Relaxed point defects in W4Se11In3 (P321)

Each is one defect in a periodic cell, named by the atoms that it adds and removes. Nearby atoms may have rearranged, and its site needn't be the most stable one. Unless it was free, the lattice is the bulk crystal's, which may come from another functional.

One interstitial In atom (In43Se154W56, charge +1), relaxed in r2SCAN+rVV10:
253
Lattice="-13.3475 -11.5593 0 -16.6843 5.7796 0 0 0 -22.3302" pbc="T T T"
Se -13.374 -7.694 -20.763
Se -10.011 -7.691 -20.766
Se -28.382 -4.821 -20.766
Se -25.019 -4.826 -20.767
Se -23.34 -1.913 -20.764
Se -13.35 3.828 -20.763
Se -15.042 -10.6 -20.747
Se -23.346 -7.723 -20.748
Se -20.022 -7.71 -20.727
Se -16.695 -7.702 -20.731
Se -21.674 -4.817 -20.749
Se -18.353 -4.818 -20.727
Se -15.03 -4.805 -20.729
Se -11.692 -4.799 -20.749
Se -8.339 -4.794 -20.748
Se -20.01 -1.923 -20.729
Se -16.688 -1.926 -20.72
Se -13.351 -1.922 -20.726
Se -10.012 -1.922 -20.727
Se -6.67 -1.919 -20.726
Se -3.345 -1.927 -20.727
Se -15.024 0.949 -20.729
Se -21.686 0.968 -20.732
Se -18.36 0.961 -20.726
Se -11.682 0.955 -20.732
Se -8.343 0.954 -20.726
Se -5.018 0.966 -20.726
Se -16.698 3.837 -20.748
W -16.694 -9.63 -19.082
W -13.374 -9.617 -19.117
W -25.031 -6.771 -19.118
W -21.693 -6.739 -19.087
W -18.358 -6.744 -19.074
W -15.022 -6.736 -19.086
W -11.705 -6.736 -19.121
W -8.321 -6.729 -19.118
W -26.698 -3.853 -19.135
W -20.02 -3.852 -19.082
W -16.694 -3.85 -19.069
W -10.017 -3.854 -19.087
W -23.344 -3.837 -19.121
W -13.354 -3.849 -19.081
W -6.672 -3.848 -19.082
W -21.686 -0.964 -19.086
W -18.351 -0.959 -19.069
W -15.018 -0.97 -19.069
W -11.68 -0.964 -19.074
W -8.342 -0.97 -19.071
W -5.004 -0.957 -19.072
W -1.669 -0.965 -19.087
W -20.025 1.93 -19.074
W -16.689 1.923 -19.081
W -13.355 1.921 -19.086
W -10.013 1.92 -19.083
W -6.684 1.928 -19.072
W -15.014 4.795 -19.12
Se -10.01 -7.672 -17.504
Se -28.399 -4.829 -17.503
Se -25.003 -4.837 -17.504
Se -15.021 -10.595 -17.444
Se -23.361 -7.707 -17.445
Se -20.033 -7.701 -17.421
Se -16.68 -7.704 -17.432
Se -13.353 -7.704 -17.444
Se -21.702 -4.804 -17.446
Se -18.365 -4.823 -17.424
Se -15.023 -4.812 -17.428
Se -11.689 -4.83 -17.446
Se -8.345 -4.815 -17.445
Se -23.36 -1.926 -17.444
Se -20.02 -1.926 -17.428
Se -16.688 -1.926 -17.41
Se -13.341 -1.93 -17.424
Se -10.014 -1.936 -17.421
Se -6.666 -1.928 -17.425
Se -3.333 -1.921 -17.42
Se -21.696 0.955 -17.432
Se -18.359 0.974 -17.423
Se -15.022 0.959 -17.428
Se -11.688 0.97 -17.431
Se -8.354 0.954 -17.425
Se -5.013 0.975 -17.424
Se -16.673 3.856 -17.446
Se -13.351 3.852 -17.444
In -26.697 -3.85 -15.362
Se -24.489 -7.663 -13.851
Se -17.766 -7.717 -13.889
Se -21.126 -5.773 -13.861
Se -14.434 -5.789 -13.862
Se -7.815 -5.824 -13.852
Se -17.797 -3.852 -13.895
Se -11.134 -3.854 -13.861
Se -21.149 -1.948 -13.852
Se -14.462 -1.93 -13.898
Se -7.8 -1.943 -13.898
Se -17.789 -0.007 -13.895
Se -11.128 0.024 -13.894
Se -4.427 -0.012 -13.895
Se -21.151 1.905 -13.895
Se -14.466 1.949 -13.856
Se -7.781 1.939 -13.898
Se -17.782 3.845 -13.863
Se -14.403 -9.639 -13.849
Se -11.16 -7.633 -13.583
Se -27.843 -5.853 -13.586
Se -24.382 -3.855 -13.591
In -22.238 -7.709 -12.51
In -15.552 -7.713 -12.498
In -18.881 -5.797 -12.524
In -15.578 -3.852 -12.532
In -8.905 -3.856 -12.505
In -18.898 -1.924 -12.521
In -12.238 -1.899 -12.528
In -5.564 -1.931 -12.54
In -22.258 -0.01 -12.501
In -15.569 -0.013 -12.521
In -8.896 0.001 -12.542
In -2.216 -0.006 -12.504
In -18.928 1.912 -12.535
In -12.236 1.938 -12.501
In -5.553 1.918 -12.537
In -12.301 -9.634 -12.31
In -8.857 -7.647 -12.312
In -25.541 -5.843 -12.314
In -12.316 -5.625 -12.349
In -22.072 -3.866 -12.346
In -15.66 3.707 -12.346
In -15.576 -3.862 -9.752
In -5.559 -1.927 -9.764
In -8.893 -0.002 -9.765
In -18.911 1.925 -9.755
In -5.553 1.92 -9.762
In -22.237 -7.709 -9.725
In -15.562 -7.713 -9.712
In -18.901 -5.785 -9.745
In -8.9 -3.851 -9.719
In -18.902 -1.916 -9.741
In -12.233 -1.916 -9.748
In -22.248 0.004 -9.715
In -15.556 -0.005 -9.74
In -2.216 0.001 -9.719
In -12.225 1.934 -9.715
In -12.249 -9.636 -9.557
In -8.879 -7.68 -9.559
In -25.559 -5.801 -9.561
In -12.256 -5.734 -9.587
In -22.187 -3.856 -9.585
In -15.591 3.811 -9.585
Se -17.8 -7.719 -8.382
Se -17.803 -3.85 -8.385
Se -4.446 -3.84 -8.382
Se -14.455 -1.945 -8.385
Se -7.772 -1.915 -8.39
Se -17.781 0.012 -8.386
Se -11.105 -0.001 -8.382
Se -4.455 -0.002 -8.389
Se -7.773 1.91 -8.392
Se -14.513 -9.638 -8.288
Se -11.13 -7.684 -8.256
Se -27.806 -5.804 -8.254
Se -21.086 -5.83 -8.313
Se -14.515 -5.77 -8.313
Se -7.754 -5.716 -8.289
Se -24.44 -3.851 -8.255
Se -11.106 -3.791 -8.314
Se -21.091 -1.878 -8.314
Se -14.431 1.869 -8.311
Se -17.851 3.838 -8.318
Se -11.076 3.799 -8.291
Se -16.685 -9.633 -4.914
Se -13.336 -9.632 -4.898
Se -21.699 -6.751 -4.902
Se -15.021 -6.754 -4.902
Se -8.35 -6.754 -4.898
Se -25.034 -6.732 -4.898
Se -18.359 -6.735 -4.908
Se -11.686 -6.732 -4.893
Se -26.696 -3.853 -4.905
Se -23.347 -3.853 -4.893
Se -20.024 -3.854 -4.914
Se -16.676 -3.854 -4.911
Se -13.347 -3.854 -4.914
Se -10.001 -3.855 -4.902
Se -6.675 -3.853 -4.914
Se -21.699 -0.954 -4.902
Se -18.36 -0.972 -4.91
Se -15.021 -0.954 -4.91
Se -11.684 -0.971 -4.908
Se -8.348 -0.955 -4.909
Se -5.011 -0.972 -4.909
Se -1.673 -0.953 -4.902
Se -20.014 1.927 -4.908
Se -16.685 1.928 -4.914
Se -13.337 1.929 -4.902
Se -10.012 1.927 -4.914
Se -6.666 1.926 -4.909
Se -15.024 4.806 -4.893
W -15.017 -10.59 -3.256
W -23.365 -7.709 -3.256
W -20.023 -7.707 -3.259
W -16.693 -7.708 -3.259
W -13.351 -7.706 -3.25
W -28.361 -4.821 -3.25
W -21.685 -4.821 -3.254
W -18.352 -4.812 -3.262
W -15.014 -4.819 -3.261
W -11.68 -4.808 -3.254
W -8.339 -4.819 -3.256
W -20.027 -1.928 -3.26
W -16.686 -1.926 -3.262
W -13.354 -1.927 -3.261
W -10.012 -1.926 -3.258
W -6.681 -1.927 -3.261
W -3.339 -1.927 -3.259
W -21.689 0.97 -3.258
W -18.351 0.959 -3.262
W -15.016 0.968 -3.26
W -11.676 0.958 -3.259
W -8.342 0.968 -3.261
W -5.004 0.959 -3.261
W -16.694 3.85 -3.254
W -10.018 -7.707 -3.25
W -25.026 -4.811 -3.25
W -23.359 -1.926 -3.25
W -13.349 3.852 -3.25
Se -16.689 -9.632 -1.608
Se -13.347 -9.633 -1.603
Se -25.028 -6.741 -1.602
Se -21.691 -6.75 -1.606
Se -18.357 -6.738 -1.61
Se -15.024 -6.744 -1.607
Se -11.684 -6.735 -1.602
Se -8.345 -6.743 -1.602
Se -26.696 -3.853 -1.601
Se -23.351 -3.854 -1.601
Se -20.018 -3.852 -1.608
Se -16.682 -3.852 -1.612
Se -10.006 -3.85 -1.606
Se -13.352 -3.85 -1.608
Se -6.673 -3.85 -1.608
Se -21.688 -0.957 -1.607
Se -18.355 -0.967 -1.612
Se -15.02 -0.961 -1.611
Se -11.683 -0.968 -1.609
Se -8.344 -0.959 -1.61
Se -5.01 -0.966 -1.61
Se -1.675 -0.96 -1.606
Se -20.017 1.927 -1.609
Se -16.687 1.922 -1.608
Se -13.344 1.921 -1.607
Se -10.01 1.923 -1.608
Se -6.67 1.925 -1.61
Se -15.022 4.81 -1.602
